LuH2Cl (R-3m)

LuH2Cl was built from LuH2Br (R-3m; itself a constructed crystal) by replacing Br by Cl.

Method
The geometry is from r2SCAN+D3(BJ) (our DFT code, 500 eV cutoff) under symmetry constraints. Values from the hybrid HSE06+D3(BJ) (our DFT code) and rVV10 (our DFT code) follow a separate relaxation.

Computing times, on virtual CPUs of a shared AMD EPYC server
Method | k-points | One run
r2SCAN+D3(BJ) (our DFT code) | 7×7×7 | 31 s on 1 CPU
r2SCAN+D3(BJ) (VASP) | 7×7×7 | not given
rVV10 (our DFT code) | 7×7×7 | 17 s on 1 CPU
r2SCAN+rVV10 (VASP) | 7×7×7 | not given
DD-r2SCANH (VASP) | 4×4×4 | not given
HSE06+D3(BJ) (our DFT code) | 4×4×4 | 52 s on 1 CPU
One run is the wall time to compute the 8-atom cell from scratch, at fixed geometry with those k-points, plus any analysis of its bands, orbitals and charges, which differs between methods. One run of DD-r2SCANH (VASP) leaves out the run for its permittivity. Semilocal runs correct the energies, forces and stresses of HSE06+D3(BJ) (our DFT code) for a coarse k-mesh, and a single run's time leaves them out.

HSE06+D3(BJ) (our DFT code): In tests on layered crystals, this functional made a layer's own lattice about 1% too small, and put the layers about 3% too close. The HSE06+D3(BJ) k-mesh is coarse, which can put its gap about 0.05 eV off.

Structure
{"space_group": "R-3m (No. 166, hexagonal axes)", "abc_angstrom": [3.569, 3.569, 28.902], "angles": [90, 90, 120], "sites": [["H", "6c", 0, 0, 0.1864], ["H", "6c", 0, 0, 0.4535], ["Cl", "6c", 0, 0, 0.2809], ["Lu", "6c", 0, 0, 0.113]]}

Properties
Property | Method and value
Band gap (eV) | r2SCAN+D3(BJ) gives 1.85, HSE06+D3(BJ) gives 2.36, rVV10 gives 1.72
Formation energy (eV/atom) | r2SCAN+D3(BJ) gives −1.400, HSE06+D3(BJ) gives −1.376, rVV10 gives −1.261
Volume per atom (Å³) | r2SCAN+D3(BJ) gives 13.29, HSE06+D3(BJ) gives 13.02, rVV10 gives 13.64
Bulk modulus (GPa) | HSE06+D3(BJ) gives 48, rVV10 gives 45
Harmonic-mean electron mass (m_e) | r2SCAN+D3(BJ) gives 0.709, HSE06+D3(BJ) gives 0.666
Harmonic-mean hole mass (m_e) | r2SCAN+D3(BJ) gives 0.22, HSE06+D3(BJ) gives 0.22, rVV10 gives 0.24

In r2SCAN+D3(BJ) the gap is indirect; the valence edge is mainly H s; the conduction edge is mainly Lu d. The hybrid DD-r2SCANH in the program VASP disagrees on the band gap, giving 3.14 eV.

Stability
At 0 K, r2SCAN+D3(BJ) finds no imaginary vibration at the zone centre.